Relaxed surfaces of Sc2PtSi (Amm2)

Miller indices refer to the conventional cell with roughly a = 4.2 Å, b = 3.5 Å, c = 10.2 Å. A slab's termination, or an adsorbate's site, needn't be the most stable one. Unless it was free, the lattice is the bulk crystal's, which may come from another functional.

A (001) slab (3 Pt, 6 Sc and 3 Si atoms), relaxed in r2SCAN with the first 4 atoms held:
12
Lattice="3.5578 0 0 0 4.1172 0 0 0 27.9866" pbc="T T F"
Sc 1.779 2.059 12.525
Pt 0 0 13.199
Si 0 2.059 14.775
Sc 1.779 0 15.462
Sc 0 2.059 7.508
Pt 1.779 0 8.188
Si 1.779 2.059 9.704
Sc 0 0 10.373
Sc 0 2.059 17.614
Pt 1.779 0 18.263
Si 1.779 2.059 19.943
Sc 0 0 20.371

A (111) slab (6 Pt, 12 Sc and 6 Si atoms), relaxed in r2SCAN with the first 8 atoms held:
24
Lattice="5.3778 0 0 -1.1769 5.3127 0 0 0 28.8069" pbc="T T F"
Si 2.963 4.634 12.654
Sc 4.199 2.122 12.83
Sc 0.251 5.225 13.378
Pt 1.475 2.709 13.551
Si 2.963 1.444 15.256
Sc 3.022 4.243 15.432
Sc 0.251 2.034 15.98
Pt 0.298 4.831 16.153
Sc -0.19 3.588 7.703
Si 4.996 0.857 7.778
Sc 2.351 1.333 8.19
Pt 2.421 4.113 8.456
Si 4.188 2.451 9.935
Sc -1.104 5.231 10.359
Sc 1.438 3.085 10.809
Pt 2.698 0.595 10.891
Si 1.749 3.611 17.878
Sc 2.955 1.097 18.085
Sc 4.432 4.244 18.583
Pt 0.227 1.717 18.77
Sc 1.737 3.536 20.614
Si 1.715 0.77 20.702
Sc 4.347 1.453 21.12
Pt 4.36 4.173 21.183

A (110) slab (8 Pt, 16 Sc and 8 Si atoms), relaxed in r2SCAN:
32
Lattice="5.4415 0 0 0 10.1502 0 0 0 24.3219" pbc="T T F"
Si 4.065 4.363 7.48
Sc 1.371 5.007 7.544
Sc 4.209 7.144 7.552
Pt 1.454 7.745 7.604
Si 2.997 9.528 8.544
Sc 0.251 0.031 8.737
Sc 2.84 2.182 8.816
Pt 0.115 2.82 8.821
Sc 1.611 7.227 10.14
Pt 4.319 7.891 10.124
Si 1.582 4.403 10.213
Sc 4.315 5.093 10.218
Sc 3.169 0.019 11.383
Si 0.445 9.475 11.407
Sc 0.403 2.156 11.49
Pt 3.129 2.836 11.493
Sc 4.664 7.231 12.832
Pt 1.938 7.911 12.828
Si 4.622 4.4 12.914
Sc 1.899 5.094 12.939
Sc 0.753 0.018 14.104
Si 3.486 9.478 14.109
Sc 3.456 2.152 14.182
Pt 0.748 2.815 14.198
Sc 2.227 7.257 15.506
Pt 4.952 7.895 15.501
Sc 4.816 5.106 15.585
Si 2.07 4.453 15.778
Pt 3.613 2.67 16.718
Sc 0.859 2.069 16.77
Si 1.003 9.438 16.842
Sc 3.696 10.082 16.778
